Relaxed structures: amorphous SiO2/HfO2 with an oxide layer of 50% Nb and 50% Pm

Each slab has the added oxide between SiO2 below and HfO2 above. Learned potentials melted, quenched and relaxed it. DFT then relaxed only its middle, for up to 12 steps.

A slab (Hf24Nb4O112Pm4Si24), relaxed in r2SCAN:
168
Lattice="10.5 0 0 0 10.5 0 0 0 30" pbc="T T F"
O 6.88 1.986 5.488
O 9.453 3.037 5.478
O 0.9 5.006 5.582
O 8.8 5.603 5.702
O 7.811 8.13 5.723
O 8.746 0.333 5.861
O 3.539 5.602 5.879
O 6.226 5.941 5.981
O 4.389 0.881 6.141
Si 8.409 1.913 6.064
Si 9.922 4.499 6.098
O 1.839 7.519 6.092
O 4.967 3.49 6.187
Si 2.026 5.938 6.345
Si 7.684 6.596 6.325
Si 5.539 1.998 6.411
O 10.185 8.838 6.411
O 2.057 10.131 6.393
Si 4.941 5.082 6.498
Si 8.664 9.329 6.471
Si 1.22 8.806 6.835
Si 3.386 0.126 7.182
O 8.416 2.32 7.635
O 10.035 4.465 7.727
O 1.813 5.718 7.946
O 7.998 6.759 7.939
O 3.985 9.291 7.868
O 5.978 1.661 7.957
O 8.048 9.364 7.992
O 4.933 5.23 8.101
O 3.024 1.074 8.425
O 1.68 3.224 8.524
O 1.264 8.725 8.456
Si 0.859 4.606 8.641
O 5.887 7.891 8.65
Si 7.259 2.281 8.751
Si 7.469 8.053 8.791
Si 4.512 8.521 9.169
Si 2.778 2.339 9.35
O 6.655 3.686 9.395
Si 5.168 4.394 9.464
O 4.097 3.205 9.574
O 3.501 7.374 9.652
O 10.222 10.393 9.847
Si 0.75 9.122 9.925
O 7.99 1.457 9.978
O 0.411 5.09 10.094
O 4.797 9.618 10.308
O 7.814 8.048 10.367
O 0.238 7.736 10.591
O 4.81 5.388 10.731
Si 9.204 0.752 10.829
O 2.443 1.719 10.82
O 1.974 9.62 10.877
Si 3.714 6.569 11.046
Si 0.603 6.263 11.203
O 2.244 6.133 11.592
Si 2.437 0.397 11.737
O 9.999 1.789 11.797
Si 7.812 8.739 11.835
O 8.664 10.092 11.802
Si 4.805 9.224 11.874
O 4.334 7.686 12.059
O 6.329 9.301 12.328
O 10.303 5.983 12.537
O 3.815 10.366 12.518
O 1.549 0.685 13.064
O 8.18 7.862 13.103
Si 0.435 1.979 13.154
O 1.31 3.286 13.177
O 7.116 0.863 13.922
O 6.915 3.922 14.043
Pm 1.369 5.343 14.108
Pm 8.24 5.772 14.261
O 3.375 6.574 14.356
O 10.166 1.572 14.546
O 4.565 1.996 14.822
Nb 6.404 2.303 14.769
Pm 7.141 9.235 14.763
O 9.924 4.311 14.856
Pm 3.244 0.267 15.02
O 4.927 9.272 14.951
O 6.2 7.026 15.085
O 10.17 7.049 15.373
Nb 4.412 7.408 15.542
O 10.466 9.728 15.717
O 1.764 1.691 16.288
Nb 0.008 1.043 16.365
Si 9.976 8.284 16.359
O 2.919 8.717 16.394
O 7.023 1.938 16.49
O 1.436 5.236 16.467
O 8.269 5.393 16.585
Hf 10.069 4.467 16.736
O 8.357 8.524 16.657
O 9.533 2.494 17.118
O 4.154 6.33 17.121
O 0.24 8.301 17.806
Hf 2.723 5.342 18.022
O 9.014 0.203 18.095
O 3.657 0.305 18.099
O 3.757 3.524 18.11
O 1.074 0.343 18.197
Hf 2.34 9.052 18.242
O 6.352 7.327 18.294
O 6.51 0.058 18.362
Hf 7.641 1.834 18.382
O 1.153 3.636 18.387
O 6.584 3.721 18.402
Hf 7.477 5.598 18.386
Hf 2.56 1.941 18.545
Hf 7.821 8.895 18.678
O 2.027 7.055 18.834
O 9.18 4.441 18.855
O 8.818 6.951 19.023
O 3.945 8.818 19.579
Hf 5.052 0.139 19.741
Hf 10.28 0.239 19.799
Hf 5.099 3.657 19.766
O 3.969 5.437 19.805
Hf 0.135 7.38 19.76
O 9.218 2.067 19.9
Nb 10.474 3.616 19.895
Hf 5.067 7.162 19.86
O 3.929 1.912 20.055
O 9.192 9.094 20.132
O 6.448 1.886 20.19
O 1.227 9.13 20.234
O 1.23 1.96 20.264
O 0.748 5.408 20.322
O 6.47 5.496 20.292
O 6.41 8.928 20.32
O 0.016 0.216 21.928
O 5.267 0.219 21.932
O 0.015 3.711 21.924
O 5.266 3.716 21.932
O 0.014 7.215 21.924
O 5.266 7.216 21.931
O 2.547 0.215 22.123
O 7.797 0.221 22.126
O 2.546 3.718 22.119
O 7.795 3.719 22.125
O 2.545 7.216 22.124
O 7.795 7.219 22.131
Hf 1.431 1.966 22.405
Hf 6.681 1.969 22.415
Hf 1.433 5.465 22.406
Hf 6.683 5.468 22.416
Hf 1.433 8.966 22.407
Hf 6.684 8.97 22.414
Hf 4.019 0.216 23.515
Hf 9.27 0.218 23.515
Hf 4.017 3.716 23.515
Hf 9.271 3.716 23.513
Hf 4.02 7.215 23.516
Hf 9.273 7.216 23.515
O 0.069 1.967 23.884
O 2.874 1.968 23.931
O 5.317 1.966 23.892
O 8.126 1.969 23.939
O 0.069 5.464 23.881
O 2.874 5.466 23.936
O 5.317 5.467 23.89
O 8.128 5.467 23.942
O 0.069 8.961 23.883
O 2.875 8.967 23.937
O 5.317 8.966 23.887
O 8.127 8.972 23.941

A slab (Hf24Nb4O112Pm4Si24), relaxed in r2SCAN:
168
Lattice="10.5 0 0 0 10.5 0 0 0 30" pbc="T T F"
O 8.882 0.385 5.22
O 0.942 1.291 5.314
O 3.593 0.827 5.447
O 0.524 9.231 5.443
O 6.196 0.616 5.533
O 0.556 6.672 5.675
Si 10.387 0.167 5.8
O 7.774 2.646 6.013
O 2.601 3.229 5.956
Si 7.65 1.052 6.066
Si 2.325 1.642 6.056
O 9.667 4.363 6.172
O 2.803 8.039 6.179
Si 1.197 8.036 6.295
Si 4.857 0.524 6.431
O 7.023 5.058 6.436
O 5.389 7.23 6.362
Si 0.125 5.529 6.741
Si 8.195 3.984 6.792
O 4.294 5.002 6.767
Si 5.708 5.776 7.024
Si 4.173 8.086 7.04
O 4.696 9.592 7.132
Si 2.924 4.26 7.171
O 10.269 0.291 7.411
O 1.544 5.079 7.401
O 7.701 0.554 7.618
O 2.305 1.253 7.66
O 4.858 1.587 7.689
O 9.619 6.216 7.835
O 0.794 8.129 7.893
O 8.791 8.791 8.315
Si 8.999 10.402 8.321
O 8.339 3.732 8.389
O 3.883 7.493 8.534
Si 3.509 1.893 8.566
O 3.242 3.494 8.576
O 5.988 5.991 8.612
Si 9.894 7.629 8.571
Si 5.056 6.974 9.542
O 9.223 0.393 9.848
Si 8.717 3.705 9.931
O 10.325 3.419 9.989
O 5.92 8.255 10.002
O 3.648 1.38 10.059
O 10.133 7.459 10.168
O 7.902 2.49 10.663
O 8.461 5.098 10.682
O 4.385 6.163 10.837
Si 8.308 0.968 11.059
Si 0.707 3.929 11.241
O 1.078 5.485 11.181
O 7.035 10.485 11.243
O 2.037 3.063 11.319
Si 3.441 2.319 11.351
O 4.603 3.46 11.44
Si 6.368 8.986 11.407
Si 0.545 7.015 11.458
O 1.759 7.956 11.825
Si 4.815 4.984 11.923
O 7.534 8.031 11.995
Hf 8.081 6.192 12.259
O 5.08 9.038 12.337
O 6.279 5.362 12.375
O 9.158 1.104 12.488
O 3.436 1.261 12.55
O 10.326 3.609 12.578
O 10.027 6.894 12.754
Pm 3.499 7.808 13.138
O 3.846 5.163 13.295
Si 9.546 2.451 13.386
O 8.071 3.018 13.793
O 8.287 5.652 14.238
O 5.635 0.713 14.261
Nb 3.867 0.896 14.338
O 2.992 9.681 14.495
O 3.333 2.809 14.742
Si 4.107 4.229 14.692
O 10.299 2.11 14.765
O 5.672 3.95 14.787
O 7.67 8.228 15.013
Pm 7.64 0.24 15.174
Nb 7.545 4.178 15.236
Pm 9.86 7.125 15.157
O 4.762 7.892 15.181
O 9.928 9.555 15.343
O 2.046 7.308 15.648
O 1.003 4.896 15.908
O 3.65 5.18 15.936
O 7.278 2.244 16.203
Nb 6.332 7.713 16.162
O 3.688 0.601 16.339
O 9.087 4.098 16.288
Si 2.222 5.841 16.376
O 6.625 5.832 16.362
Hf 3.314 8.931 16.494
Hf 0.319 3.014 16.562
O 6.236 9.688 16.748
O 0.537 1.008 16.999
Nb 10.261 9.828 17.119
O 9.395 7.958 17.361
O 1.532 9.133 17.602
O 4.62 7.715 17.661
O 8.639 0.398 17.83
O 2.192 2.795 17.857
O 5.136 3.243 17.914
Hf 3.894 1.641 18.004
O 2.221 6.016 17.976
Hf 6.969 2.398 18.117
O 6.928 7.691 18.271
O 7.502 4.291 18.439
O 3.689 9.847 18.445
Pm 5.543 5.55 18.471
O 10.172 3.093 18.574
Hf 5.728 9.378 18.696
O 5.735 0.91 18.754
Hf 8.712 7.774 19.314
O 10.14 6.284 19.41
O 10.242 9.306 19.45
Hf 1.922 9.759 19.613
Hf 9.097 4.507 19.709
Hf 9.155 0.604 19.794
Hf 1.543 2.771 19.786
O 3.079 1.172 19.856
O 3.117 4.406 19.917
Hf 1.684 5.977 19.858
O 7.899 2.319 20.046
O 7.532 9.579 19.97
O 7.609 6.101 20.113
O 2.53 7.872 20.106
O 0.602 0.992 20.169
O 0.589 4.337 20.585
O 5.05 6.136 20.998
O 5.064 9.533 20.953
O 5.116 2.626 21.154
O 8.556 7.903 21.637
O 8.508 0.68 21.725
Hf 4.08 0.911 21.745
Hf 4.063 4.33 21.745
O 8.478 4.28 21.659
Hf 3.994 7.837 21.73
O 2.647 9.727 21.732
O 2.638 2.614 21.796
O 2.651 6.091 21.811
Hf 7.001 2.598 22.033
Hf 7 6.101 22.033
Hf 7.001 9.599 22.036
O 6.111 0.849 22.658
O 0.086 2.589 22.689
O 6.112 4.349 22.651
O 0.085 6.094 22.692
O 6.11 7.849 22.66
O 0.085 9.593 22.701
Hf 9.523 0.847 23.405
Hf 9.524 4.347 23.393
Hf 9.523 7.847 23.401
O 3.163 0.845 23.579
Hf 1.837 2.594 23.626
O 3.165 4.349 23.577
Hf 1.838 6.095 23.628
O 3.167 7.847 23.589
Hf 1.838 9.593 23.631
O 8.307 6.091 23.748
O 8.309 2.596 23.752
O 8.306 9.593 23.759
O 0.797 0.847 24.475
O 0.798 4.342 24.465
O 0.796 7.841 24.473

A slab (Hf24Nb4O112Pm4Si24), relaxed in r2SCAN:
168
Lattice="10.5 0 0 0 10.5 0 0 0 30" pbc="T T F"
O 8.595 2.858 5.397
O 0.786 3.398 5.573
O 10.207 0.818 5.662
O 5.875 2.416 5.718
O 2.65 5.409 5.736
O 3.262 2.797 5.872
O 3.583 8.041 5.945
O 1.741 9.798 5.938
Si 10.053 2.413 6
O 4.184 0.282 6.157
Si 7.246 3.088 6.298
Si 2.167 3.931 6.277
Si 4.482 1.883 6.403
O 9.866 8.601 6.356
O 5.073 6.066 6.51
Si 3.532 6.531 6.549
O 7.477 7.368 6.547
Si 3.209 9.513 6.533
Si 0.245 10.005 6.472
O 7.181 4.684 6.581
Si 6.567 6.095 7.084
Si 8.673 8.107 7.38
O 10.048 2.59 7.609
O 7.49 2.323 7.707
O 2.063 4.099 7.911
O 4.572 2.184 7.992
O 2.935 6.519 8.07
O 3.147 9.309 8.135
O 0.291 10.341 8.062
O 8.343 9.506 8.174
Si 8.811 2.454 8.63
O 8.938 7.068 8.649
O 6.499 6.269 8.705
Si 2.335 5.307 8.982
O 0.766 5.845 9.011
Si 9.527 10.202 9.072
O 9.031 1.145 9.506
Si 4.617 1.803 9.539
Si 3.149 9.762 9.676
O 3.33 0.865 9.79
O 8.569 3.555 9.769
Si 10.027 6.469 9.761
Si 6.337 6.414 10.267
O 1.715 9.461 10.306
O 5.849 1.074 10.4
O 4.814 3.172 10.438
O 2.672 4.95 10.504
O 4.226 8.905 10.52
O 9.674 9.519 10.508
O 4.769 6.29 10.572
O 6.934 7.855 10.685
O 9.373 5.5 10.847
O 0.281 7.376 10.99
O 6.903 5.17 11.102
Si 8.246 4.272 11.227
Si 0.505 8.97 11.192
Si 5.82 2.325 11.479
Si 3.68 5.673 11.562
O 7.29 2.839 11.932
Si 4.045 8.38 12.059
O 3.043 7.058 12.192
Si 7.039 8.234 12.275
O 0.687 9.335 12.75
O 3.287 9.62 12.749
O 7.14 9.826 12.688
O 8.834 4.344 12.83
O 4.135 4.721 12.757
O 8.235 7.36 12.838
O 5.448 7.967 12.763
O 4.971 2.209 12.874
Pm 10.115 6.283 13.114
Si 1.97 9.975 13.601
O 1.839 1.075 13.814
Si 4.604 3.534 13.788
O 1.055 4.373 13.811
Hf 7.875 3.162 14.171
O 9.89 2.274 14.368
O 6.011 3.97 14.494
Nb 6.656 10.152 14.527
Nb 1.16 2.762 14.584
O 4.892 10.391 14.713
O 7.56 1.272 14.794
O 3.453 3.428 14.921
O 7.34 8.43 14.95
O 2.061 9.141 14.983
O 10.493 7.205 15.169
O 8.316 3.47 16.13
O 5.003 7.451 16.144
O 9.939 9.702 16.235
O 7.678 6.268 16.264
Nb 0.741 8.396 16.297
Pm 4 5.368 16.447
O 0.884 2.641 16.502
Pm 9.257 1.268 16.656
Nb 6.777 7.843 16.659
Pm 4.103 9.649 16.709
O 6.624 9.909 16.713
O 2.07 6.888 16.935
O 2.012 9.798 17.395
Hf 7.959 4.792 17.505
O 2.702 4.418 17.891
O 5.882 5.025 18.083
O 9.713 5.404 18.195
O 7.824 8.22 18.337
O 4.999 0.688 18.425
Hf 1.485 2.982 18.442
O 0.245 8.18 18.542
O 5.231 8.442 18.482
O 7.959 1.071 18.615
O 0.085 1.157 18.656
Hf 1.292 6.266 18.714
Hf 6.675 9.991 18.884
Hf 1.382 10.081 19.197
O 2.501 1.623 19.393
O 7.872 3.804 19.378
O 0.976 4.426 19.653
O 2.719 7.077 19.704
Hf 6.158 4.738 20.044
Hf 9.009 7.922 20.072
Hf 9.21 0.985 20.222
Hf 4.257 1.129 20.196
Hf 4.251 8.104 20.233
O 3.018 9.807 20.232
Hf 9.513 4.695 20.259
O 7.922 6.179 20.264
O 8.045 9.714 20.406
O 5.322 2.911 20.621
O 10.494 6.532 20.649
O 5.297 6.413 20.728
O 0.004 9.907 20.689
O 5.463 9.964 20.697
O 10.043 2.765 20.754
O 4.026 1.132 22.367
O 9.276 1.138 22.361
O 4.022 4.636 22.365
O 9.271 4.638 22.362
O 4.025 8.136 22.368
O 9.274 8.129 22.365
O 1.302 1.131 22.563
O 6.554 1.132 22.554
O 1.3 4.632 22.568
O 6.55 4.632 22.555
O 1.302 8.126 22.566
O 6.551 8.133 22.556
Hf 0.187 2.881 22.849
Hf 5.436 2.881 22.846
Hf 5.435 6.382 22.845
Hf 0.189 9.879 22.848
Hf 5.435 9.883 22.849
Hf 0.185 6.379 22.855
Hf 8.023 1.132 23.945
Hf 8.02 4.631 23.946
Hf 8.02 8.131 23.947
Hf 2.773 1.129 23.953
Hf 2.774 4.63 23.954
Hf 2.773 8.128 23.955
O 4.066 2.881 24.319
O 9.314 2.884 24.317
O 4.069 6.382 24.322
O 9.315 6.381 24.326
O 4.067 9.884 24.325
O 9.315 9.885 24.315
O 1.625 2.88 24.379
O 6.873 2.882 24.372
O 1.626 6.379 24.386
O 6.873 6.382 24.37
O 1.624 9.878 24.378
O 6.874 9.882 24.373

A slab (Hf24Nb4O112Pm4Si24), relaxed in r2SCAN:
168
Lattice="10.5 0 0 0 10.5 0 0 0 30" pbc="T T F"
O 2.804 2.815 5.5
O 8.186 3.61 5.481
O 5.684 2.677 5.648
O 4.209 0.537 5.711
O 9.304 6.249 5.738
O 0.268 4.088 5.821
O 7.726 0.898 5.865
O 0.856 7.983 5.923
Si 4.201 2.12 6.073
O 6.186 9.282 6.144
Si 7.235 2.443 6.156
Si 9.264 4.665 6.155
O 3.549 8.567 6.231
O 8.827 8.846 6.164
Si 1.425 3.113 6.392
Si 9.853 7.605 6.474
Si 4.667 9.713 6.532
Si 7.643 9.903 6.557
O 0.707 1.694 6.786
Si 2.077 8.446 6.906
O 1.689 9.894 7.511
O 4.124 2.274 7.679
O 8.797 4.752 7.709
O 7.365 2.613 7.778
O 1.978 3.761 7.777
Si 0.971 0.713 8.069
O 2.145 7.383 8.139
O 10.065 7.369 8.101
O 4.688 10.034 8.12
O 7.71 10.076 8.168
Si 2.926 2.761 8.646
Si 7.881 3.848 8.696
O 10.11 0.345 8.831
O 1.993 1.491 9.076
Si 0.854 7.152 9.104
O 6.545 4.571 9.172
Si 8.659 10.383 9.38
Si 4.71 9.991 9.728
O 3.452 3.581 9.908
O 8.812 3.516 9.974
O 0.826 5.755 9.96
O 6.896 6.902 10.104
O 0.84 8.329 10.171
O 4.746 1.018 10.264
O 8.678 8.995 10.256
O 6.091 9.34 10.283
O 8.178 0.967 10.467
Si 6.342 5.438 10.511
O 3.524 9.205 10.544
Si 7.238 8.324 10.719
O 4.815 5.352 10.901
Si 8.672 3.935 11.537
Si 3.74 4.198 11.478
Si 0.896 5.394 11.532
Pm 0.394 9.88 11.624
O 7.359 4.869 11.671
O 1.995 4.188 11.77
Si 4.796 1.319 11.866
Si 7.862 1.218 12.048
O 10.048 4.61 12.047
O 4.266 2.791 12.142
Si 3.476 9.116 12.205
O 7.387 8.195 12.32
O 6.324 1.258 12.386
O 0.978 1.41 12.354
O 8.548 2.611 12.449
O 4.08 0.078 12.614
O 1.199 6.499 12.631
O 4.199 7.733 12.644
O 8.575 0.004 12.864
O 2.03 9.068 12.921
O 3.833 5.061 13.03
O 9.939 8.51 13.274
Si 8.389 8.939 13.342
Hf 1.34 2.891 13.413
Si 4.066 6.48 13.69
Nb 0.962 7.559 14.329
O 2.885 2.47 14.459
O 5.395 6.59 14.645
O 7.776 8.65 14.787
O 4.894 9.426 14.84
O 2.847 6.712 14.851
O 0.027 2.87 14.951
O 10.2 6.749 15.255
Nb 5.934 8.223 15.569
O 1.213 8.83 15.711
O 9.561 0.403 16.218
Hf 3.492 2.801 16.317
O 4.953 1.246 16.403
Pm 3.158 9.921 16.438
Nb 0.015 1.875 16.534
O 1.803 1.372 16.578
O 4.881 4.415 16.628
O 2.311 4.38 16.66
Pm 9.144 8.482 16.716
Hf 3.409 5.965 16.872
O 4.441 7.915 16.88
O 6.794 9.106 17.142
O 6.885 6.575 17.161
O 7.724 3.615 17.3
Nb 6.481 4.801 17.746
Hf 5.606 1.146 18.263
O 3.684 2.15 18.302
O 10.275 2.642 18.344
O 2.261 6.69 18.396
O 9.886 6.879 18.406
O 2.132 9.654 18.495
O 4.751 6.109 18.599
Hf 5.797 7.996 18.647
O 9.941 9.588 18.566
O 4.713 9.864 18.642
O 5.886 3.056 19.085
Hf 0.925 8.154 19.076
O 7.446 0.728 19.21
O 7.389 5.208 19.503
O 7.571 8.152 19.697
Pm 8.137 2.938 19.817
O 2.269 4.204 19.94
Hf 8.86 6.432 20.038
Hf 0.82 2.825 20.052
Hf 3.937 2.944 20.128
Hf 3.245 10.046 20.141
Hf 8.757 9.954 20.064
Hf 3.4 6.322 20.159
O 2.178 1.392 20.325
O 4.726 8.002 20.47
O 4.76 1.072 20.591
O 9.838 1.232 20.634
O 9.933 4.537 20.565
O 2.207 8.143 20.588
O 4.648 4.747 20.732
O 10 8.15 20.674
O 3.468 2.887 22.258
O 8.719 2.895 22.261
O 3.473 6.393 22.257
O 8.721 6.392 22.262
O 3.471 9.898 22.261
O 8.722 9.892 22.262
O 0.747 2.893 22.457
O 5.997 2.89 22.455
O 0.749 6.391 22.451
O 5.999 6.393 22.458
O 0.748 9.892 22.459
O 6.001 9.893 22.452
Hf 4.882 1.141 22.745
Hf 10.134 1.141 22.745
Hf 4.886 4.641 22.741
Hf 10.133 4.642 22.745
Hf 4.887 8.143 22.743
Hf 10.135 8.141 22.745
Hf 2.22 2.89 23.844
Hf 7.467 2.891 23.845
Hf 2.221 6.39 23.84
Hf 7.471 6.391 23.848
Hf 2.221 9.892 23.846
Hf 7.47 9.892 23.845
O 3.513 1.143 24.221
O 8.762 1.144 24.216
O 3.515 4.641 24.211
O 8.764 4.643 24.22
O 3.515 8.143 24.212
O 8.765 8.142 24.218
O 1.072 1.142 24.273
O 6.321 1.141 24.271
O 1.074 4.644 24.27
O 6.323 4.641 24.27
O 1.074 8.139 24.271
O 6.324 8.145 24.273

A slab (Hf24Nb4O112Pm4Si24), relaxed in r2SCAN:
168
Lattice="10.5 0 0 0 10.5 0 0 0 30" pbc="T T F"
O 7.322 1.73 5.455
O 6.641 9.567 5.535
O 9.236 10.458 5.564
O 7.495 7.1 5.721
O 0.609 8.67 5.68
O 7.77 4.581 5.773
O 1.306 0.767 5.924
Si 7.697 0.242 6.008
O 10.034 6.24 5.987
O 4.83 7.526 6.123
O 2.22 6.694 6.181
Si 0.179 10.134 6.219
Si 6.352 8.117 6.267
O 3.028 2.708 6.394
Si 7.357 3.101 6.362
Si 8.454 5.959 6.363
O 4.219 4.967 6.483
Si 0.727 7.261 6.481
Si 3.73 6.478 6.747
O 5.844 3.1 6.979
Si 1.938 1.7 7.096
Si 4.263 3.494 7.15
O 8.655 2.882 7.29
O 7.672 0.173 7.642
O 6.643 8.289 7.85
O 0.143 10.117 7.849
O 0.671 2.4 7.897
O 8.443 6.073 7.997
O 0.541 7.594 8.081
O 2.887 0.908 8.182
O 3.634 6.554 8.345
Si 9.725 2.888 8.478
O 3.903 3.24 8.742
Si 7.491 9.409 8.651
Si 0.024 8.908 8.93
O 10.012 4.357 9.113
O 8.921 8.796 9.174
Si 3.493 1.829 9.441
O 9.169 1.732 9.534
Si 8.819 5.462 9.456
Si 3.746 6.745 9.947
O 7.426 4.789 9.992
O 7.049 10.225 9.963
O 4.804 1.341 10.288
O 0.762 9.108 10.321
O 5.209 6.254 10.408
Si 8.195 0.827 10.473
O 2.332 1.993 10.54
O 9.35 6.536 10.497
O 3.358 8.302 10.48
O 2.599 5.866 10.672
Si 6.23 5.13 11.059
O 7.288 1.891 11.282
O 5.421 3.713 11.309
Si 2.083 8.92 11.288
Si 5.678 2.118 11.439
O 9.068 10.461 11.531
O 2.195 10.361 12.032
Si 2.072 1.56 12.092
Si 1.959 6.033 12.148
Pm 9.53 7.992 12.082
O 0.658 5.042 12.164
O 1.428 7.675 12.224
O 0.503 2.187 12.28
O 6.801 5.675 12.439
O 5.423 1.474 12.907
Si 0.119 3.698 12.876
O 9.047 3.577 13.051
O 2.89 2.334 13.192
O 2.909 5.72 13.357
Pm 9.078 1.099 13.511
O 8.843 9.293 13.947
O 8.85 6.731 14.058
Pm 7.505 4.732 14.314
Si 5.808 2.058 14.384
O 0.694 3.735 14.426
O 0.57 0.393 14.482
O 5.409 3.624 14.517
O 7.405 2.101 14.579
Pm 3.217 4.061 14.759
Nb 8.18 8.066 15.196
O 6.772 9.449 15.35
O 5.097 1.177 15.585
O 6.644 6.707 15.763
O 2.084 2.149 16.108
Nb 1.104 0.563 16.172
Nb 0.407 3.646 16.333
O 4.241 5.54 16.431
O 1.871 9.298 16.399
O 9.31 4.699 16.513
Si 5.266 6.797 16.644
O 10.043 1.703 16.657
O 1.704 4.792 16.717
O 4.64 8.309 16.667
Nb 6.161 10.483 16.72
O 9.078 8.273 16.757
O 7.429 1.187 17.241
Hf 3.105 8.938 17.875
O 4.706 0.021 18.247
O 6.977 9.316 18.218
O 2.069 0.423 18.251
O 5.461 6.473 18.263
O 10.465 3.41 18.41
O 2.787 6.98 18.417
O 5.024 3.242 18.457
Hf 3.733 5.133 18.521
O 10.44 6.932 18.539
Hf 8.964 1.795 18.562
O 2.589 3.396 18.584
Hf 9.277 5.216 18.562
O 9.823 10.381 18.623
Hf 8.914 8.489 18.85
Hf 3.564 1.71 18.911
O 7.934 3.708 18.999
O 7.939 6.59 19.064
O 2.196 8.911 19.804
O 7.403 1.371 19.87
Hf 0.907 -0.001 19.988
Hf 6.268 3.185 19.964
Hf 1.321 7.039 19.964
Hf 6.235 7.049 20.041
Hf 6.223 10.19 19.96
Hf 1.181 3.475 20.079
O 2.322 5.238 20.166
O 2.226 1.651 20.426
O 10.156 1.756 20.386
O 5.202 5.123 20.372
O 10.207 5.054 20.427
O 4.942 8.584 20.397
O 4.94 1.548 20.459
O 10.276 8.635 20.479
O 7.552 8.691 20.462
O 0.871 3.374 22.116
O 6.119 3.379 22.109
O 0.873 6.88 22.115
O 6.12 6.875 22.107
O 0.872 10.376 22.12
O 6.121 10.376 22.109
O 3.59 3.377 22.301
O 8.845 3.378 22.309
O 3.595 6.877 22.309
O 8.843 6.88 22.304
O 3.593 10.38 22.302
O 8.846 10.377 22.309
Hf 4.71 1.629 22.588
Hf 9.962 1.628 22.601
Hf 4.707 5.126 22.591
Hf 9.958 5.13 22.595
Hf 4.71 8.629 22.589
Hf 9.962 8.627 22.6
Hf 2.124 3.375 23.699
Hf 7.371 3.377 23.695
Hf 2.124 6.877 23.7
Hf 7.371 6.877 23.694
Hf 2.128 10.376 23.701
Hf 7.374 10.375 23.695
O 0.829 1.628 24.077
O 3.273 1.627 24.118
O 6.078 1.63 24.062
O 8.518 1.627 24.122
O 0.826 5.131 24.067
O 3.268 5.123 24.119
O 6.074 5.128 24.066
O 8.516 5.13 24.119
O 0.832 8.626 24.075
O 3.274 8.63 24.118
O 6.078 8.628 24.063
O 8.52 8.625 24.122
